Relaxed structures from a DFT study of Ti on Zr's site in HfZrO4 (P21)

They can include metastable forms and reference structures, such as a clean host or a free molecule. Learned potentials proposed many of the starting structures, and made any amorphous part.

A periodic cell (Hf32O128TiZr31, charge -2, atomic moments summing to 1.7 μB), relaxed in r2SCAN:
192
Lattice="10.1016 -10.1551 -0.0009 -10.1016 -10.1551 0.0009 -10.097 0 -10.5312" pbc="T T T"
Hf -13.979 -10.146 -10.357
Hf -8.923 -10.137 -10.362
Hf -3.865 -10.149 -10.35
Hf -13.976 -5.066 -10.357
Hf -8.919 -5.067 -10.359
Hf -8.914 -15.254 -10.325
Hf -13.962 -15.234 -10.35
Hf -19.028 -10.128 -10.326
O -7.836 -16.939 -9.841
O -12.942 -11.95 -9.833
O -2.851 -11.956 -9.836
O -7.889 -11.917 -9.836
O -12.932 -6.865 -9.823
O -7.895 -6.872 -9.829
O -2.869 -6.895 -9.845
O -7.901 -1.814 -9.839
O -5.23 -13.955 -9.351
O -10.282 -13.935 -9.323
O -15.34 -8.873 -9.332
O -10.293 -8.867 -9.324
O -5.254 -8.881 -9.333
O -0.253 -8.919 -9.325
O -10.292 -3.804 -9.334
O -5.239 -3.803 -9.333
O -10.345 -16.477 -9.209
O -5.192 -16.491 -9.119
O -15.327 -11.42 -9.127
O -10.281 -11.399 -9.131
O -5.229 -11.42 -9.118
O -0.18 -11.433 -9.124
O -10.272 -6.335 -9.122
O -5.235 -6.342 -9.126
O -7.932 -19.641 -8.63
O -12.981 -14.532 -8.605
O -2.882 -14.519 -8.606
O -7.918 -14.447 -8.62
O -2.905 -9.455 -8.595
O -12.988 -9.445 -8.609
O -7.943 -9.435 -8.604
O -7.941 -4.374 -8.604
Ti -8.93 -17.805 -8.106
Zr -13.957 -12.689 -8.062
Zr -8.917 -12.663 -8.069
Zr -3.868 -12.689 -8.056
Zr -13.965 -7.604 -8.053
Zr -8.913 -7.597 -8.059
Zr -3.857 -7.614 -8.067
Zr -8.914 -2.523 -8.067
Zr -11.234 -15.257 -7.745
Zr -6.289 -15.287 -7.725
Zr -16.362 -10.136 -7.738
Zr -11.283 -10.133 -7.727
Zr -6.23 -10.142 -7.731
Zr -1.137 -10.097 -7.723
Zr -11.283 -5.063 -7.731
Zr -6.225 -5.063 -7.731
O -7.184 -17.05 -7.155
O -12.255 -11.969 -7.19
O -7.213 -11.959 -7.178
O -2.155 -11.979 -7.191
O -12.243 -6.907 -7.188
O -7.203 -6.904 -7.187
O -2.169 -6.91 -7.19
O -7.196 -1.847 -7.196
O -4.885 -13.971 -6.675
O -9.912 -13.936 -6.675
O -14.966 -8.884 -6.671
O -9.917 -8.871 -6.663
O -4.878 -8.877 -6.666
O -9.918 -3.802 -6.672
O -4.868 -3.804 -6.673
O 0.197 -8.887 -6.596
O -4.821 -16.506 -6.457
O -14.945 -11.425 -6.46
O -9.909 -11.402 -6.459
O -4.853 -11.417 -6.459
O 0.208 -11.422 -6.469
O -9.898 -6.335 -6.463
O -4.855 -6.337 -6.461
O -9.96 -16.449 -6.42
O -7.267 -14.471 -5.956
O -2.202 -14.485 -5.966
O -12.304 -9.4 -5.962
O -7.256 -9.399 -5.963
O -2.214 -9.4 -5.968
O -7.248 -4.335 -5.966
O -2.205 -4.314 -5.971
O 2.872 -9.442 -5.948
Hf -6.251 -17.765 -5.468
Hf -11.275 -12.689 -5.442
Hf -6.225 -12.692 -5.443
Hf -1.175 -12.678 -5.449
Hf -11.272 -7.603 -5.43
Hf -6.219 -7.603 -5.43
Hf -1.145 -7.607 -5.449
Hf -6.223 -2.527 -5.436
Hf -8.941 -15.232 -5.105
Hf -3.886 -15.222 -5.099
Hf -13.989 -10.141 -5.096
Hf -8.927 -10.146 -5.088
Hf -3.873 -10.145 -5.098
Hf 1.157 -10.121 -5.105
Hf -8.927 -5.063 -5.095
Hf -3.862 -5.073 -5.101
O -2.841 -17.019 -4.559
O 2.199 -11.954 -4.572
O -7.897 -11.942 -4.561
O -2.849 -11.947 -4.565
O -7.9 -6.866 -4.569
O -2.84 -6.866 -4.56
O -2.845 -1.788 -4.564
O 2.194 -6.871 -4.549
O -5.246 -13.947 -4.066
O -0.196 -13.947 -4.074
O -10.294 -8.871 -4.06
O -5.246 -8.873 -4.065
O 4.861 -8.871 -4.063
O -5.24 -3.797 -4.072
O -0.196 -3.795 -4.067
O -0.21 -8.865 -4.032
O -5.228 -16.487 -3.861
O -0.179 -16.488 -3.87
O -10.281 -11.41 -3.856
O -5.231 -11.412 -3.857
O -0.183 -11.409 -3.867
O 4.87 -11.412 -3.862
O -5.229 -6.334 -3.861
O -0.177 -6.334 -3.836
O -2.887 -19.596 -3.345
O -7.945 -14.515 -3.331
O -2.891 -14.516 -3.343
O 2.158 -14.518 -3.349
O -7.944 -9.441 -3.341
O -2.899 -9.447 -3.337
O 2.153 -9.437 -3.341
O -2.891 -4.361 -3.341
Zr -3.864 -17.755 -2.796
Zr -8.916 -12.673 -2.794
Zr -3.866 -12.677 -2.797
Zr 1.188 -12.675 -2.801
Zr -8.915 -7.592 -2.791
Zr -3.866 -7.596 -2.799
Zr 1.184 -7.597 -2.791
Zr -3.866 -2.518 -2.8
Zr -6.234 -15.216 -2.471
Zr -1.177 -15.219 -2.465
Zr -11.283 -10.134 -2.451
Zr -6.233 -10.131 -2.457
Zr -1.181 -10.132 -2.465
Zr 3.869 -10.13 -2.473
Zr -6.236 -5.058 -2.462
Zr -1.183 -5.058 -2.464
O -2.152 -17.055 -1.916
O -7.203 -11.98 -1.921
O -2.156 -11.979 -1.923
O 2.895 -11.97 -1.929
O -7.192 -6.907 -1.94
O -2.158 -6.902 -1.916
O 2.895 -6.897 -1.915
O -2.154 -1.828 -1.922
O -4.868 -13.953 -1.404
O 0.173 -13.947 -1.411
O -9.917 -8.866 -1.39
O -4.86 -8.879 -1.405
O 0.182 -8.873 -1.389
O 5.231 -8.872 -1.401
O -4.864 -3.796 -1.413
O 0.184 -3.796 -1.401
O -4.854 -16.487 -1.198
O 0.222 -16.487 -1.228
O -9.904 -11.409 -1.193
O -4.854 -11.413 -1.196
O 0.196 -11.408 -1.199
O 5.244 -11.411 -1.196
O -4.855 -6.332 -1.193
O 0.195 -6.333 -1.187
O -2.201 -14.486 -0.699
O 2.841 -14.465 -0.719
O -7.257 -9.393 -0.705
O -2.201 -9.407 -0.695
O 2.847 -9.396 -0.703
O 7.893 -9.417 -0.704
O -2.197 -4.329 -0.697
O 2.856 -4.333 -0.694
Hf -6.222 -12.685 -0.166
Hf -1.164 -12.692 -0.168
Hf 3.875 -12.693 -0.166
Hf -1.173 -7.606 -0.164
Hf 3.885 -7.604 -0.17
Hf -1.169 -2.523 -0.163
Hf -1.141 -17.751 -0.144
Hf -6.238 -7.596 -0.148

A periodic cell (Hf32O128TiZr31, charge -1, atomic moments summing to 0.9 μB), relaxed in r2SCAN:
192
Lattice="10.1016 -10.1551 -0.0009 -10.1016 -10.1551 0.0009 -10.097 0 -10.5312" pbc="T T T"
Hf -13.967 -15.228 -10.353
Hf -3.866 -10.154 -10.356
Hf -13.973 -10.149 -10.359
Hf -8.921 -10.146 -10.361
Hf -13.973 -5.072 -10.359
Hf -8.92 -5.071 -10.358
Hf -8.913 -15.25 -10.339
Hf -19.032 -10.134 -10.345
O -7.855 -16.987 -9.814
O -12.942 -11.953 -9.833
O -2.847 -11.959 -9.835
O -7.89 -11.935 -9.836
O -12.935 -6.872 -9.828
O -7.891 -6.872 -9.828
O -2.839 -6.871 -9.831
O -7.887 -1.783 -9.823
O -10.292 -13.957 -9.334
O -5.236 -13.959 -9.344
O -15.342 -8.879 -9.332
O -10.29 -8.874 -9.327
O -5.243 -8.882 -9.334
O -0.219 -8.902 -9.326
O -10.29 -3.802 -9.332
O -5.24 -3.801 -9.331
O -10.25 -16.514 -9.126
O -5.201 -16.498 -9.125
O -15.324 -11.419 -9.125
O -10.28 -11.414 -9.13
O -5.227 -11.423 -9.12
O -0.174 -11.425 -9.125
O -10.273 -6.34 -9.122
O -5.226 -6.342 -9.126
O -7.955 -19.574 -8.603
O -12.984 -14.528 -8.606
O -7.932 -14.478 -8.615
O -2.881 -14.525 -8.609
O -2.895 -9.45 -8.603
O -12.986 -9.445 -8.609
O -7.94 -9.442 -8.606
O -7.937 -4.368 -8.607
Ti -8.891 -17.823 -8.126
Zr -13.957 -12.687 -8.063
Zr -8.915 -12.673 -8.066
Zr -3.863 -12.692 -8.057
Zr -13.961 -7.605 -8.06
Zr -8.91 -7.602 -8.06
Zr -3.858 -7.61 -8.064
Zr -8.914 -2.526 -8.064
Zr -11.247 -15.254 -7.738
Zr -6.273 -15.268 -7.732
Zr -16.345 -10.137 -7.737
Zr -11.28 -10.139 -7.729
Zr -6.229 -10.142 -7.731
Zr -1.15 -10.11 -7.727
Zr -11.279 -5.065 -7.731
Zr -6.226 -5.065 -7.731
O -7.234 -17.055 -7.175
O -12.254 -11.974 -7.188
O -7.208 -11.97 -7.183
O -2.153 -11.984 -7.19
O -12.25 -6.905 -7.185
O -7.202 -6.905 -7.187
O -2.165 -6.912 -7.188
O -7.202 -1.832 -7.195
O -4.876 -13.969 -6.672
O -9.914 -13.944 -6.674
O -14.966 -8.885 -6.679
O -9.915 -8.875 -6.665
O -4.866 -8.881 -6.665
O 0.218 -8.873 -6.654
O -9.917 -3.802 -6.67
O -4.865 -3.804 -6.672
O -4.849 -16.507 -6.46
O -14.951 -11.418 -6.463
O -9.904 -11.409 -6.459
O -4.85 -11.42 -6.463
O 0.204 -11.419 -6.468
O -9.899 -6.338 -6.461
O -4.853 -6.34 -6.462
O -9.938 -16.467 -6.437
O -7.257 -14.479 -5.957
O -2.203 -14.488 -5.969
O -12.302 -9.404 -5.964
O -7.251 -9.407 -5.962
O -2.193 -9.412 -5.966
O 2.879 -9.443 -5.953
O -7.249 -4.333 -5.967
O -2.199 -4.327 -5.967
Hf -6.25 -17.767 -5.463
Hf -1.142 -7.606 -5.451
Hf -11.273 -12.691 -5.438
Hf -6.222 -12.692 -5.44
Hf -1.172 -12.684 -5.444
Hf -11.269 -7.608 -5.432
Hf -6.219 -7.609 -5.433
Hf -6.221 -2.531 -5.437
Hf -8.933 -15.239 -5.105
Hf -3.883 -15.229 -5.098
Hf -13.983 -10.145 -5.097
Hf -8.925 -10.148 -5.089
Hf -3.868 -10.15 -5.097
Hf 1.169 -10.132 -5.109
Hf -8.925 -5.068 -5.094
Hf -3.863 -5.075 -5.097
O -2.842 -17.025 -4.565
O -2.846 -11.95 -4.566
O 2.205 -11.956 -4.571
O -7.895 -11.945 -4.562
O -7.895 -6.87 -4.565
O -2.838 -6.871 -4.562
O -2.847 -1.793 -4.566
O 2.2 -6.875 -4.547
O -5.243 -13.952 -4.067
O -0.194 -13.953 -4.073
O -10.295 -8.875 -4.06
O -5.242 -8.876 -4.067
O -0.196 -8.873 -4.053
O 4.86 -8.875 -4.066
O -5.24 -3.798 -4.07
O -0.193 -3.798 -4.067
O -5.229 -16.488 -3.858
O -0.176 -16.493 -3.863
O -10.279 -11.415 -3.856
O -5.227 -11.416 -3.858
O -0.182 -11.413 -3.869
O 4.872 -11.415 -3.863
O -5.226 -6.341 -3.86
O -0.175 -6.34 -3.841
O -2.89 -19.6 -3.343
O -7.94 -14.52 -3.331
O -2.894 -14.523 -3.344
O 2.161 -14.522 -3.347
O -2.893 -9.451 -3.339
O -7.94 -9.443 -3.338
O 2.158 -9.443 -3.341
O -2.887 -4.365 -3.34
Zr -3.863 -17.755 -2.799
Zr -8.913 -12.681 -2.797
Zr -3.864 -12.682 -2.799
Zr 1.185 -12.679 -2.805
Zr -8.913 -7.6 -2.794
Zr -3.861 -7.603 -2.8
Zr 1.188 -7.602 -2.791
Zr -3.864 -2.524 -2.8
Zr -6.232 -15.218 -2.466
Zr -1.183 -15.221 -2.466
Zr -11.283 -10.138 -2.458
Zr -6.229 -10.14 -2.462
Zr -1.179 -10.142 -2.468
Zr 3.87 -10.139 -2.47
Zr -6.23 -5.062 -2.466
Zr -1.179 -5.063 -2.464
O -2.151 -17.062 -1.92
O -7.203 -11.982 -1.919
O -2.154 -11.984 -1.926
O 2.895 -11.983 -1.929
O -7.203 -6.905 -1.927
O -2.153 -6.906 -1.918
O 2.898 -6.902 -1.914
O -2.153 -1.827 -1.922
O -4.867 -13.954 -1.402
O 0.179 -13.953 -1.412
O -9.914 -8.874 -1.396
O -4.861 -8.883 -1.406
O 0.184 -8.879 -1.397
O 5.235 -8.876 -1.404
O -4.863 -3.8 -1.409
O 0.187 -3.799 -1.401
O -4.85 -16.493 -1.195
O 0.203 -16.493 -1.206
O -9.904 -11.411 -1.194
O -4.852 -11.416 -1.195
O 0.2 -11.414 -1.201
O 5.249 -11.416 -1.199
O -4.853 -6.336 -1.197
O 0.199 -6.337 -1.19
O -2.201 -14.486 -0.703
O 2.853 -14.485 -0.709
O -7.253 -9.406 -0.696
O -2.199 -9.41 -0.698
O 2.85 -9.406 -0.701
O 7.901 -9.415 -0.699
O -2.197 -4.332 -0.697
O 2.851 -4.33 -0.693
Hf -6.221 -12.686 -0.165
Hf -1.166 -12.692 -0.172
Hf 3.88 -12.692 -0.169
Hf -6.231 -7.604 -0.156
Hf -1.17 -7.61 -0.167
Hf 3.884 -7.61 -0.169
Hf -1.17 -2.53 -0.167
Hf -1.149 -17.76 -0.146

A periodic cell (Hf16O64TiZr15, charge +2), relaxed in r2SCAN:
96
Lattice="-0.0046 0 10.5321 10.0993 0 5.2652 -0.0023 10.1551 5.266" pbc="T T T"
O 2.195 0.977 1.871
Ti 1.1 2.466 2.631
Zr 3.849 0.007 2.773
O 2.698 3.24 3.25
O 0.209 1.302 3.843
O 5.202 1.266 3.837
O 0.177 6.327 3.84
O 0.179 3.785 4.102
O 2.829 0.75 4.546
O 2.815 5.835 4.527
O 7.901 0.765 4.561
Hf 3.843 2.513 5.089
Hf 1.159 5.082 5.42
O 7.315 3.337 5.972
O 2.255 8.465 6.006
O 2.221 3.305 6.074
O 4.852 1.282 6.431
O 9.891 1.289 6.509
O 4.853 6.35 6.457
O 4.84 3.803 6.678
O 2.179 5.827 7.145
O 7.202 0.717 7.166
O 2.165 0.761 7.187
O 7.199 5.759 7.185
Zr 1.035 2.521 7.667
Zr 6.246 2.556 7.685
Zr 1.198 7.642 7.721
Zr 6.256 7.616 7.743
Zr 8.908 0.012 8.027
Zr 8.941 5.042 8.041
Zr 3.903 5.174 8.032
O 7.967 3.216 8.574
O 7.951 8.328 8.62
O 2.87 8.395 8.616
O 2.693 3.333 8.863
O 0.194 1.278 9.147
O 5.281 1.253 9.091
O 0.159 6.386 9.114
O 5.234 6.361 9.124
O 5.223 3.805 9.282
O 0.101 3.859 9.316
O 0.192 8.916 9.326
O 5.241 8.893 9.323
O 2.811 5.934 9.733
O 2.905 0.723 9.828
O 7.941 0.711 9.824
O 7.9 5.793 9.802
O 2.351 3.413 10.332
Hf 4.117 2.389 10.38
Hf 8.879 2.541 10.354
Hf 3.876 7.641 10.36
Hf 8.935 7.61 10.359
Hf 1.129 5.199 10.603
Hf 1.191 0.043 10.71
Hf 6.215 5.076 10.678
Hf 1.183 10.135 10.705
Hf 6.225 10.145 10.685
O 7.178 3.245 11.191
O 2.21 8.385 11.246
O 7.263 8.356 11.227
O 4.94 1.19 11.739
O 9.896 1.267 11.72
O 4.834 6.332 11.711
O 9.909 6.351 11.724
O 4.801 3.752 11.931
O 9.845 3.81 11.91
O 4.88 8.884 11.933
O 9.946 8.9 11.93
O 0.166 3.754 11.985
O 2.174 5.788 12.351
O 7.175 5.763 12.421
O 7.248 0.697 12.454
Zr 6.24 2.525 13.021
Zr 1.182 7.605 13.003
Zr 6.226 7.608 12.995
Zr 3.834 5.094 13.308
Zr 8.873 5.103 13.325
Zr 3.851 10.136 13.31
O 7.905 3.254 13.874
O 2.883 8.319 13.871
O 7.928 8.332 13.866
O 5.209 6.339 14.384
O 5.156 3.795 14.598
O 0.214 8.886 14.615
O 5.242 8.876 14.599
O 7.863 5.853 15.067
Hf 8.939 2.522 15.635
Hf 3.872 7.632 15.623
Hf 8.923 7.638 15.61
Hf 6.211 5.085 15.949
Hf 6.294 10.081 15.966
O 7.267 8.336 16.514
O 9.85 6.329 16.982
O 4.889 8.863 17.211
O 9.928 8.875 17.206
Zr 8.918 10.131 18.611

A periodic cell (Hf16O64TiZr15, charge +2), relaxed in HSE06:
96
Lattice="-0.0046 0 10.5321 10.0993 0 5.2652 -0.0023 10.1551 5.266" pbc="T T T"
O 2.075 0.796 1.956
Ti 0.867 2.343 2.44
Zr 3.829 0.022 2.802
O 0.143 1.287 3.78
O 0.188 6.337 3.847
O 5.229 1.266 3.882
O 0.24 3.75 4.036
O 2.814 0.863 4.511
O 7.928 0.74 4.564
Hf 3.947 2.45 5.258
Hf 1.18 5.072 5.419
O 2.242 3.303 5.93
O 7.21 3.255 5.958
O 2.216 8.39 6
O 4.907 1.233 6.52
O 9.891 1.293 6.482
O 4.864 6.323 6.466
O 4.881 3.777 6.735
O 7.23 0.704 7.198
O 2.237 0.785 7.173
O 2.198 5.825 7.16
O 7.224 5.771 7.178
Zr 1.191 2.542 7.735
Zr 1.183 7.627 7.736
Zr 6.232 7.603 7.748
Zr 6.282 2.536 7.757
Zr 3.86 5.085 8.082
Zr 8.939 5.06 8.069
O 7.962 3.247 8.607
O 7.912 8.348 8.629
O 2.841 8.397 8.645
O 2.83 3.296 8.742
O 0.18 1.285 9.106
O 5.247 1.266 9.146
O 5.216 6.343 9.125
O 0.181 6.357 9.138
O 5.277 3.8 9.318
O 5.209 8.891 9.34
O 0.188 3.815 9.359
O 0.172 8.9 9.351
O 7.916 0.721 9.844
O 2.862 0.763 9.845
O 2.829 5.847 9.81
O 7.928 5.8 9.812
Hf 3.994 2.503 10.331
Hf 8.925 2.536 10.379
Hf 3.86 7.628 10.369
Hf 8.939 7.606 10.363
Hf 1.132 5.147 10.696
Hf 6.255 5.077 10.7
Hf 6.259 10.117 10.696
Hf 1.196 10.151 10.704
O 7.248 3.27 11.245
O 7.262 8.348 11.255
O 2.219 8.436 11.271
O 2.314 3.311 11.493
O 9.95 1.268 11.716
O 9.92 6.348 11.746
O 4.876 6.36 11.741
O 4.851 1.26 11.771
O 4.89 3.825 11.932
O 9.936 3.805 11.96
O 4.883 8.878 11.969
O 9.928 8.89 11.954
O 7.232 5.805 12.448
O 2.21 5.926 12.368
O 7.231 0.747 12.469
O 2.506 3.376 12.933
Zr 6.209 2.534 13.008
Zr 1.182 7.635 13.015
Zr 6.239 7.623 13.007
Zr 3.891 5.194 13.246
Zr 8.91 5.095 13.335
Zr 8.871 10.1 13.34
Zr 3.869 10.124 13.363
O 7.865 3.303 13.901
O 7.922 8.32 13.9
O 2.869 8.351 13.906
O 5.246 6.344 14.379
O 4.973 3.789 14.58
O 0.186 8.891 14.606
O 5.232 8.877 14.622
O 2.837 5.791 15.01
O 7.897 5.809 15.098
Hf 8.899 2.55 15.603
Hf 8.912 7.617 15.65
Hf 3.872 7.6 15.651
Hf 6.208 5.057 15.969
Hf 6.24 10.127 16.005
Hf 1.188 10.153 15.976
O 7.244 8.357 16.535
O 9.898 6.335 17.013
O 9.958 3.747 17.226
O 4.863 8.876 17.244
O 9.927 8.884 17.228
Zr 8.915 10.148 18.601

A periodic cell (Hf16O64TiZr15), relaxed in HSE06:
96
Lattice="-0.0046 0 10.5321 10.0993 0 5.2652 -0.0023 10.1551 5.266" pbc="T T T"
O 2.16 0.819 1.941
Ti 1.243 2.518 2.42
Zr 3.858 0.003 2.785
O 2.723 3.207 3.303
O 0.236 1.346 3.785
O 5.22 1.268 3.831
O 0.175 6.365 3.845
O 0.155 3.842 4.088
O 2.882 0.702 4.567
O 7.906 0.743 4.55
O 2.848 5.808 4.55
Hf 3.84 2.512 5.096
Hf 1.183 0.01 5.421
Hf 1.164 5.075 5.428
O 2.191 3.28 5.979
O 7.255 3.295 5.98
O 2.211 8.398 5.995
O 4.859 1.275 6.458
O 9.923 1.275 6.467
O 4.86 6.347 6.466
O 4.867 3.806 6.691
O 2.177 0.733 7.187
O 7.228 0.733 7.178
O 2.175 5.813 7.188
O 7.219 5.794 7.186
Zr 1.178 2.544 7.737
Zr 6.227 2.544 7.736
Zr 1.176 7.619 7.733
Zr 6.239 7.612 7.733
Zr 3.862 -0.001 8.063
Zr 8.945 0.046 8.051
Zr 3.856 5.078 8.068
Zr 8.933 5.061 8.068
O 2.852 3.27 8.632
O 7.904 3.268 8.614
O 2.866 8.343 8.609
O 7.923 8.349 8.606
O 0.169 1.279 9.107
O 5.225 1.268 9.11
O 5.216 6.348 9.112
O 0.172 6.357 9.118
O 5.22 3.807 9.337
O 0.183 8.916 9.319
O 5.229 8.886 9.324
O 0.16 3.815 9.357
O 2.854 0.736 9.825
O 7.936 0.742 9.811
O 2.847 5.806 9.834
O 7.898 5.825 9.818
Hf 8.94 2.554 10.345
Hf 3.862 2.528 10.373
Hf 3.866 7.615 10.365
Hf 8.919 7.62 10.357
Hf 1.169 0.017 10.704
Hf 1.177 5.052 10.728
Hf 6.228 5.073 10.697
Hf 6.225 10.15 10.696
O 7.241 3.28 11.241
O 2.188 8.363 11.241
O 7.237 8.353 11.236
O 2.166 3.234 11.281
O 4.866 1.261 11.726
O 9.92 1.274 11.717
O 4.854 6.342 11.739
O 9.908 6.356 11.735
O 9.925 8.896 11.945
O 4.849 3.8 11.96
O 9.921 3.813 11.972
O 4.872 8.887 11.953
O 7.229 0.73 12.444
O 2.174 5.819 12.452
O 7.217 5.8 12.453
Zr 6.231 2.539 12.993
Zr 1.177 7.626 12.997
Zr 6.241 7.621 13.005
Zr 8.914 0.004 13.321
Zr 3.848 5.086 13.32
Zr 8.904 5.084 13.34
O 7.896 3.275 13.891
O 2.866 8.339 13.879
O 7.926 8.352 13.87
O 5.213 6.343 14.372
O 5.155 3.801 14.595
O 0.182 8.903 14.593
O 5.231 8.885 14.596
O 7.885 5.831 15.083
Hf 8.921 2.529 15.648
Hf 3.865 7.617 15.63
Hf 8.919 7.622 15.619
Hf 6.213 5.07 15.969
Hf 6.241 10.153 15.958
O 7.244 8.359 16.506
O 9.899 6.325 16.999
O 4.877 8.886 17.216
O 9.918 8.885 17.207
O 9.997 3.754 17.295

A periodic cell (Hf16O64TiZr15, charge -1, net moment 1 μB), relaxed in HSE06:
96
Lattice="-0.0046 0 10.5321 10.0993 0 5.2652 -0.0023 10.1551 5.266" pbc="T T T"
O 2.162 0.749 1.928
Ti 1.214 2.486 2.411
Zr 3.854 0.009 2.79
O 2.849 3.277 3.363
O 5.228 1.266 3.838
O 0.179 6.367 3.838
O 0.207 1.279 3.863
O 0.141 3.846 4.088
O 2.883 0.707 4.57
O 7.905 0.743 4.558
O 2.849 5.827 4.562
Hf 3.841 2.536 5.065
Hf 1.165 0.026 5.418
Hf 6.226 0.001 5.438
Hf 1.168 5.064 5.416
O 2.188 3.273 5.991
O 7.247 3.282 5.979
O 2.201 8.368 5.98
O 9.889 1.25 6.486
O 4.858 1.275 6.468
O 4.862 6.352 6.467
O 4.87 3.815 6.684
O 2.166 0.725 7.191
O 7.218 0.72 7.191
O 2.172 5.799 7.189
O 7.226 5.796 7.188
Zr 1.183 2.549 7.744
Zr 6.225 2.539 7.731
Zr 1.183 7.614 7.732
Zr 6.239 7.615 7.733
Zr 3.862 0.011 8.063
Zr 8.945 0.035 8.067
Zr 3.86 5.082 8.065
Zr 8.944 5.053 8.054
O 2.875 3.26 8.614
O 7.907 3.257 8.609
O 2.874 8.335 8.601
O 7.924 8.35 8.605
O 0.18 1.282 9.136
O 5.229 1.267 9.115
O 5.224 6.349 9.105
O 0.169 6.352 9.109
O 0.189 3.815 9.334
O 5.229 3.811 9.334
O 0.184 8.89 9.322
O 5.232 8.886 9.329
O 2.853 0.745 9.828
O 7.914 0.735 9.819
O 2.853 5.817 9.821
O 7.903 5.826 9.815
Hf 8.949 2.543 10.342
Hf 3.86 2.545 10.383
Hf 3.866 7.614 10.365
Hf 8.92 7.615 10.357
Hf 1.17 0.013 10.722
Hf 1.185 5.054 10.734
Hf 6.235 5.073 10.698
O 7.259 3.277 11.246
O 7.236 8.349 11.234
O 2.186 8.365 11.233
O 2.232 3.319 11.264
O 4.865 1.27 11.734
O 4.872 6.347 11.72
O 9.915 6.346 11.725
O 9.905 1.28 11.756
O 4.897 3.807 11.957
O 9.927 3.813 11.966
O 4.868 8.887 11.956
O 9.923 8.88 11.951
O 7.222 0.716 12.452
O 2.183 5.845 12.453
O 7.23 5.8 12.454
Zr 6.247 2.541 13.004
Zr 1.177 7.638 12.991
Zr 6.231 7.611 13.002
Zr 8.916 0.017 13.339
Zr 3.822 5.032 13.33
Zr 8.917 5.078 13.333
O 7.929 3.26 13.888
O 7.921 8.339 13.871
O 2.865 8.355 13.878
O 5.212 6.336 14.372
O 5.232 3.8 14.598
O 0.178 8.903 14.594
O 5.231 8.884 14.593
O 7.897 5.817 15.085
Hf 3.865 7.614 15.622
Hf 8.918 7.615 15.619
Hf 8.941 2.547 15.664
Hf 6.219 5.075 15.97
Hf 6.228 10.153 15.963
O 7.237 8.349 16.501
O 9.909 6.35 16.999
O 9.946 3.795 17.222
O 4.873 8.889 17.217
O 9.913 8.9 17.206

A periodic cell (Hf16O64TiZr15, charge -2, net moment 2 μB), relaxed in HSE06:
96
Lattice="-0.0046 0 10.5321 10.0993 0 5.2652 -0.0023 10.1551 5.266" pbc="T T T"
O 2.201 0.653 1.887
Ti 1.169 2.496 2.425
Zr 3.847 0.009 2.792
O 2.922 3.296 3.386
O 5.233 1.267 3.846
O 0.186 6.372 3.835
O 0.17 1.25 3.933
O 0.108 3.868 4.107
O 2.873 0.712 4.568
O 7.893 0.733 4.551
O 2.848 5.826 4.563
Hf 3.851 2.545 5.056
Hf 1.151 0.034 5.424
Hf 6.22 0.001 5.443
Hf 1.163 5.066 5.416
O 2.178 3.267 5.979
O 7.218 3.251 5.966
O 2.186 8.326 5.957
O 9.839 1.214 6.48
O 4.853 1.27 6.474
O 4.864 6.352 6.464
O 4.864 3.817 6.682
O 2.16 0.727 7.19
O 7.208 0.71 7.199
O 2.169 5.791 7.19
O 7.229 5.793 7.189
Zr 6.222 2.532 7.726
Zr 1.181 2.556 7.745
Zr 1.183 7.611 7.729
Zr 6.234 7.616 7.734
Zr 8.954 5.049 8.049
Zr 3.861 0.019 8.062
Zr 8.953 0.04 8.072
Zr 3.859 5.08 8.064
O 2.891 3.255 8.593
O 7.898 3.257 8.607
O 2.88 8.323 8.594
O 7.925 8.346 8.6
O 0.183 1.287 9.147
O 5.227 1.264 9.113
O 5.225 6.342 9.096
O 0.163 6.351 9.105
O 0.211 3.817 9.308
O 5.228 3.813 9.337
O 0.19 8.881 9.322
O 5.24 8.875 9.335
O 7.886 0.737 9.82
O 2.845 0.753 9.814
O 2.845 5.834 9.804
O 7.898 5.836 9.814
Hf 8.944 2.538 10.345
Hf 3.86 2.549 10.385
Hf 3.865 7.612 10.363
Hf 8.923 7.617 10.355
Hf 1.17 0.013 10.741
Hf 6.219 -0.001 10.699
Hf 1.182 5.053 10.742
Hf 6.238 5.072 10.699
O 2.265 3.379 11.223
O 7.24 8.349 11.234
O 2.188 8.375 11.23
O 7.26 3.278 11.251
O 4.869 1.276 11.733
O 9.913 6.342 11.721
O 4.887 6.353 11.702
O 9.892 1.291 11.783
O 4.909 3.812 11.96
O 9.926 3.814 11.964
O 4.865 8.885 11.959
O 9.92 8.865 11.956
O 2.196 5.876 12.445
O 7.218 0.712 12.454
O 7.235 5.801 12.457
Zr 6.243 2.543 13.009
Zr 6.228 7.611 12.998
Zr 1.174 7.653 12.986
Zr 8.917 0.025 13.35
Zr 3.818 5.016 13.337
Zr 8.924 5.077 13.33
O 7.942 3.257 13.883
O 7.917 8.336 13.873
O 2.867 8.362 13.875
O 5.215 6.337 14.369
O 5.275 3.804 14.598
O 0.172 8.907 14.591
O 5.229 8.886 14.593
O 7.902 5.812 15.092
Hf 3.866 7.607 15.614
Hf 8.921 7.616 15.614
Hf 8.95 2.551 15.664
Hf 6.222 5.068 15.971
O 7.234 8.344 16.499
O 9.919 6.38 17.011
O 9.834 3.845 17.123
O 4.866 8.884 17.214
O 9.905 8.914 17.202
